Relaxed structures: SrLa3Ti4O12

In SrLa3Ti4O12, one O atom in 24 (site 2 of 6) was replaced by N, F or Cl. All runs used one cell of 40 atoms, in which the atoms and the lattice relaxed.

SrLa3Ti4O12 (Pmm2), relaxed in r2SCAN:
{"group": "Pmm2", "cell": {"a": 5.553, "b": 7.823, "c": 5.595}, "sites": [["La", "1b", 0, 0.5, 0.0076], ["La", "1c", 0.5, 0, 0.5091], ["La", "1d", 0.5, 0.5, 0.5007], ["O", "1a", 0, 0, 0.4462], ["O", "1b", 0, 0.5, 0.5687], ["O", "1c", 0.5, 0, 0.0682], ["O", "1d", 0.5, 0.5, 0.9383], ["O", "4i", 0.2508, 0.2879, 0.2529], ["O", "4i", 0.2539, 0.2208, 0.7486], ["Sr", "1a", 0, 0, 0.9973], ["Ti", "2g", 0, 0.2483, 0.5035], ["Ti", "2h", 0.5, 0.2491, 0.0011]]}

SrLa3Ti4O12 (Pmm2), relaxed in PBEsol:
{"group": "Pmm2", "cell": {"a": 5.518, "b": 7.769, "c": 5.562}, "sites": [["La", "1b", 0, 0.5, 0.0081], ["La", "1c", 0.5, 0, 0.5099], ["La", "1d", 0.5, 0.5, 0.5004], ["O", "1a", 0, 0, 0.4445], ["O", "1b", 0, 0.5, 0.5699], ["O", "1c", 0.5, 0, 0.0698], ["O", "1d", 0.5, 0.5, 0.9372], ["O", "4i", 0.2508, 0.289, 0.2529], ["O", "4i", 0.254, 0.2201, 0.7485], ["Sr", "1a", 0, 0, 0.9968], ["Ti", "2g", 0, 0.2486, 0.5034], ["Ti", "2h", 0.5, 0.2493, 0.0013]]}

SrLa3Ti4O12 (Pmm2), relaxed in HSE06:
{"group": "Pmm2", "cell": {"a": 5.538, "b": 7.786, "c": 5.576}, "sites": [["La", "1b", 0, 0.5, 0.0077], ["La", "1c", 0.5, 0, 0.5113], ["La", "1d", 0.5, 0.5, 0.4993], ["O", "1a", 0, 0, 0.4472], ["O", "1b", 0, 0.5, 0.5683], ["O", "1c", 0.5, 0, 0.0688], ["O", "1d", 0.5, 0.5, 0.938], ["O", "4i", 0.2506, 0.2885, 0.2526], ["O", "4i", 0.2542, 0.2212, 0.7484], ["Sr", "1a", 0, 0, 0.9979], ["Ti", "2g", 0, 0.2485, 0.5036], ["Ti", "2h", 0.5, 0.2493, 0.001]]}

SrLa3Ti4O12 (Pmm2), relaxed in HSE12:
{"group": "Pmm2", "cell": {"a": 5.53, "b": 7.764, "c": 5.57}, "sites": [["La", "1b", 0, 0.5, 0.0059], ["La", "1c", 0.5, 0, 0.5131], ["La", "1d", 0.5, 0.5, 0.4979], ["O", "1a", 0, 0, 0.4485], ["O", "1b", 0, 0.5, 0.5664], ["O", "1c", 0.5, 0, 0.0684], ["O", "1d", 0.5, 0.5, 0.9386], ["O", "4i", 0.2504, 0.2881, 0.2523], ["O", "4i", 0.2538, 0.2219, 0.7489], ["Sr", "1a", 0, 0, 0.9992], ["Ti", "2g", 0, 0.2485, 0.5034], ["Ti", "2h", 0.5, 0.2492, 0.0011]]}

N substituting for O (site 2 of 6) in SrLa3Ti4O12 (Pmm2), 1 in 24, relaxed in r2SCAN:
{"group": "Fmm2", "cell": {"a": 11.085, "b": 15.697, "c": 11.173}, "sites": [["La", "4a", 0, 0, 0.2484], ["La", "4a", 0, 0, 0.7425], ["La", "8b", 0.25, 0.25, 0.4965], ["La", "8d", 0.2473, 0, 0.4993], ["N", "4a", 0, 0, 0.4693], ["O", "4a", 0, 0, 0.9642], ["O", "8b", 0.25, 0.25, 0.2166], ["O", "8c", 0, 0.2481, 0.0266], ["O", "8d", 0.2499, 0, 0.2797], ["O", "16e", 0.1257, 0.1064, 0.1233], ["O", "16e", 0.126, 0.1089, 0.6244], ["O", "16e", 0.1274, 0.1392, 0.8759], ["O", "16e", 0.1276, 0.1411, 0.3755], ["Sr", "8c", 0, 0.2493, 0.7509], ["Ti", "8c", 0, 0.1222, 0.4971], ["Ti", "8c", 0, 0.1257, 0.9983], ["Ti", "16e", 0.2498, 0.1259, 0.2494]]}

N substituting for O (site 2 of 6) in SrLa3Ti4O12 (Pmm2), 1 in 24, relaxed in PBEsol:
{"group": "Fmm2", "cell": {"a": 11.012, "b": 15.595, "c": 11.108}, "sites": [["La", "4a", 0, 0, 0.2484], ["La", "4a", 0, 0, 0.7416], ["La", "8b", 0.25, 0.25, 0.4961], ["La", "8d", 0.247, 0, 0.4994], ["N", "4a", 0, 0, 0.4691], ["O", "4a", 0, 0, 0.9628], ["O", "8b", 0.25, 0.25, 0.2156], ["O", "8c", 0, 0.248, 0.0277], ["O", "8d", 0.25, 0, 0.2805], ["O", "16e", 0.1257, 0.1055, 0.1233], ["O", "16e", 0.126, 0.1084, 0.6244], ["O", "16e", 0.1275, 0.1398, 0.876], ["O", "16e", 0.1275, 0.1416, 0.3755], ["Sr", "8c", 0, 0.2493, 0.7512], ["Ti", "8c", 0, 0.1225, 0.4973], ["Ti", "8c", 0, 0.1255, 0.9983], ["Ti", "16e", 0.2498, 0.1258, 0.2494]]}

N substituting for O (site 2 of 6) in SrLa3Ti4O12 (Pmm2), 1 in 24, relaxed in HSE06:
{"group": "Fmm2", "cell": {"a": 11.065, "b": 15.617, "c": 11.126}, "sites": [["La", "4a", 0, 0, 0.2509], ["La", "4a", 0, 0, 0.76], ["La", "8b", 0.25, 0.25, 0.0043], ["La", "8d", 0.2465, 0, 0.0006], ["N", "4a", 0, 0, 0.0281], ["O", "4a", 0, 0, 0.5378], ["O", "8b", 0.25, 0.25, 0.2836], ["O", "8c", 0, 0.2467, 0.4736], ["O", "8d", 0.2481, 0, 0.7204], ["O", "16e", 0.126, 0.1098, 0.8758], ["O", "16e", 0.126, 0.1048, 0.3763], ["O", "16e", 0.1274, 0.1408, 0.1245], ["O", "16e", 0.1281, 0.1394, 0.624], ["Sr", "8c", 0, 0.2487, 0.7488], ["Ti", "8c", 0, 0.1221, 0.003], ["Ti", "8c", 0, 0.1255, 0.5012], ["Ti", "16e", 0.25, 0.1258, 0.2505]]}

N substituting for O (site 2 of 6) in SrLa3Ti4O12 (Pmm2), 1 in 24, relaxed in HSE12:
{"group": "Fmm2", "cell": {"a": 11.062, "b": 15.587, "c": 11.108}, "sites": [["La", "4a", 0, 0, 0.251], ["La", "4a", 0, 0, 0.7603], ["La", "8b", 0.25, 0.25, 0.0042], ["La", "8d", 0.2462, 0, 0.0005], ["N", "4a", 0, 0, 0.0266], ["O", "4a", 0, 0, 0.5385], ["O", "8b", 0.25, 0.25, 0.2837], ["O", "8c", 0, 0.2457, 0.4734], ["O", "8d", 0.2461, 0, 0.7208], ["O", "16e", 0.1257, 0.1108, 0.8762], ["O", "16e", 0.1268, 0.1039, 0.3758], ["O", "16e", 0.127, 0.1406, 0.1245], ["O", "16e", 0.1288, 0.1393, 0.6244], ["Sr", "8c", 0, 0.248, 0.7485], ["Ti", "8c", 0, 0.1218, 0.0031], ["Ti", "8c", 0, 0.1255, 0.5007], ["Ti", "16e", 0.2499, 0.1257, 0.7505]]}

F substituting for O (site 2 of 6) in SrLa3Ti4O12 (Pmm2), 1 in 24, relaxed in r2SCAN:
{"group": "Fmm2", "cell": {"a": 11.13, "b": 15.715, "c": 11.203}, "sites": [["F", "4a", 0, 0, 0.0377], ["La", "4a", 0, 0, 0.2637], ["La", "4a", 0, 0, 0.7514], ["La", "8b", 0.25, 0.25, 0.0061], ["La", "8d", 0.2447, 0, 0.5], ["O", "4a", 0, 0, 0.5317], ["O", "8b", 0.25, 0.25, 0.2841], ["O", "8c", 0, 0.2491, 0.472], ["O", "8d", 0.2495, 0, 0.2176], ["O", "16e", 0.1245, 0.1034, 0.8776], ["O", "16e", 0.1253, 0.1053, 0.3763], ["O", "16e", 0.126, 0.1389, 0.1232], ["O", "16e", 0.1266, 0.1393, 0.6247], ["Sr", "8c", 0, 0.2493, 0.2474], ["Ti", "8c", 0, 0.126, 0.5026], ["Ti", "8c", 0, 0.1323, 0.9996], ["Ti", "16e", 0.25, 0.1251, 0.2501]]}

F substituting for O (site 2 of 6) in SrLa3Ti4O12 (Pmm2), 1 in 24, relaxed in PBEsol:
{"group": "Fmm2", "cell": {"a": 11.064, "b": 15.604, "c": 11.131}, "sites": [["F", "4a", 0, 0, 0.4607], ["La", "4a", 0, 0, 0.2355], ["La", "4a", 0, 0, 0.7487], ["La", "8b", 0.25, 0.25, 0.4935], ["La", "8d", 0.2445, 0, 0.0002], ["O", "4a", 0, 0, 0.9686], ["O", "8b", 0.25, 0.25, 0.2154], ["O", "8c", 0, 0.2492, 0.0288], ["O", "8d", 0.2492, 0, 0.2826], ["O", "16e", 0.1245, 0.1026, 0.6224], ["O", "16e", 0.1254, 0.1051, 0.1236], ["O", "16e", 0.1261, 0.1393, 0.3769], ["O", "16e", 0.1265, 0.1394, 0.8752], ["Sr", "8c", 0, 0.2493, 0.253], ["Ti", "8c", 0, 0.1259, 0.9976], ["Ti", "8c", 0, 0.1321, 0.5005], ["Ti", "16e", 0.25, 0.125, 0.7498]]}

F substituting for O (site 2 of 6) in SrLa3Ti4O12 (Pmm2), 1 in 24, relaxed in HSE06:
{"group": "Fmm2", "cell": {"a": 11.023, "b": 15.707, "c": 11.204}, "sites": [["F", "4a", 0, 0, 0.4597], ["La", "4a", 0, 0, 0.2363], ["La", "4a", 0, 0, 0.7498], ["La", "8b", 0.25, 0.25, 0.4917], ["La", "8d", 0.2439, 0, 0.0016], ["O", "4a", 0, 0, 0.9687], ["O", "8b", 0.25, 0.25, 0.2149], ["O", "8c", 0, 0.2486, 0.0276], ["O", "8d", 0.2482, 0, 0.2842], ["O", "16e", 0.1242, 0.1019, 0.6237], ["O", "16e", 0.1251, 0.1046, 0.1245], ["O", "16e", 0.1262, 0.1393, 0.3761], ["O", "16e", 0.1266, 0.1388, 0.8745], ["Sr", "8c", 0, 0.2497, 0.2513], ["Ti", "8c", 0, 0.1272, 0.9975], ["Ti", "8c", 0, 0.1327, 0.5002], ["Ti", "16e", 0.2498, 0.1253, 0.2501]]}

Cl substituting for O (site 2 of 6) in SrLa3Ti4O12 (Pmm2), 1 in 24, relaxed in r2SCAN:
{"group": "Fmm2", "cell": {"a": 11.149, "b": 16.048, "c": 11.236}, "sites": [["Cl", "4a", 0, 0, 0.0415], ["La", "4a", 0, 0, 0.2843], ["La", "4a", 0, 0, 0.7556], ["La", "8b", 0.25, 0.25, 0.0036], ["La", "8d", 0.2409, 0, 0.5015], ["O", "4a", 0, 0, 0.5309], ["O", "8b", 0.25, 0.25, 0.2841], ["O", "8c", 0, 0.2433, 0.4694], ["O", "8d", 0.2467, 0, 0.2174], ["O", "16e", 0.1247, 0.1084, 0.8748], ["O", "16e", 0.127, 0.105, 0.3784], ["O", "16e", 0.1272, 0.1373, 0.6247], ["O", "16e", 0.1273, 0.1479, 0.1216], ["Sr", "8c", 0, 0.2484, 0.7455], ["Ti", "8c", 0, 0.1253, 0.505], ["Ti", "8c", 0, 0.1415, 0.9964], ["Ti", "16e", 0.2491, 0.1264, 0.2488]]}

Cl substituting for O (site 2 of 6) in SrLa3Ti4O12 (Pmm2), 1 in 24, relaxed in PBEsol:
{"group": "Fmm2", "cell": {"a": 11.078, "b": 15.919, "c": 11.16}, "sites": [["Cl", "4a", 0, 0, 0.4572], ["La", "4a", 0, 0, 0.2147], ["La", "4a", 0, 0, 0.7443], ["La", "8b", 0.25, 0.25, 0.4963], ["La", "8d", 0.2418, 0, 0.9988], ["O", "4a", 0, 0, 0.9693], ["O", "8b", 0.25, 0.25, 0.2158], ["O", "8c", 0, 0.2433, 0.0313], ["O", "8d", 0.2457, 0, 0.2825], ["O", "16e", 0.1248, 0.1076, 0.6252], ["O", "16e", 0.1272, 0.148, 0.3786], ["O", "16e", 0.1273, 0.1373, 0.8751], ["O", "16e", 0.1273, 0.1051, 0.1212], ["Sr", "8c", 0, 0.2483, 0.7551], ["Ti", "8c", 0, 0.1249, 0.995], ["Ti", "8c", 0, 0.1412, 0.5041], ["Ti", "16e", 0.2487, 0.1261, 0.2512]]}

Cl substituting for O (site 2 of 6) in SrLa3Ti4O12 (Pmm2), 1 in 24, relaxed in HSE06:
{"group": "Fmm2", "cell": {"a": 11.036, "b": 16.044, "c": 11.231}, "sites": [["Cl", "4a", 0, 0, 0.4568], ["La", "4a", 0, 0, 0.2147], ["La", "4a", 0, 0, 0.7451], ["La", "8b", 0.25, 0.25, 0.4961], ["La", "8d", 0.241, 0, 0.999], ["O", "4a", 0, 0, 0.9707], ["O", "8b", 0.25, 0.25, 0.2152], ["O", "8c", 0, 0.243, 0.03], ["O", "8d", 0.2455, 0, 0.2837], ["O", "16e", 0.1246, 0.1062, 0.6267], ["O", "16e", 0.1271, 0.1369, 0.8744], ["O", "16e", 0.1273, 0.1049, 0.1218], ["O", "16e", 0.1278, 0.1478, 0.3775], ["Sr", "8c", 0, 0.2481, 0.754], ["Ti", "8c", 0, 0.1266, 0.9951], ["Ti", "8c", 0, 0.1412, 0.5034], ["Ti", "16e", 0.2488, 0.1265, 0.2515]]}

Cl substituting for O (site 2 of 6) in SrLa3Ti4O12 (Pmm2), 1 in 24, relaxed in HSE12:
{"group": "Fmm2", "cell": {"a": 11.007, "b": 15.985, "c": 11.278}, "sites": [["Cl", "4a", 0, 0, 0.4483], ["La", "4a", 0, 0, 0.2074], ["La", "4a", 0, 0, 0.7466], ["La", "8b", 0.25, 0.25, 0.4993], ["La", "8d", 0.2451, 0, 0.9981], ["O", "4a", 0, 0, 0.9724], ["O", "8b", 0.25, 0.25, 0.214], ["O", "8c", 0, 0.2419, 0.0325], ["O", "8d", 0.243, 0, 0.2838], ["O", "16e", 0.1243, 0.103, 0.6283], ["O", "16e", 0.1275, 0.1357, 0.8738], ["O", "16e", 0.1291, 0.1502, 0.3777], ["O", "16e", 0.1305, 0.1063, 0.1197], ["Sr", "8c", 0, 0.2454, 0.7564], ["Ti", "8c", 0, 0.1272, 0.9959], ["Ti", "8c", 0, 0.1398, 0.5044], ["Ti", "16e", 0.2473, 0.1261, 0.2518]]}
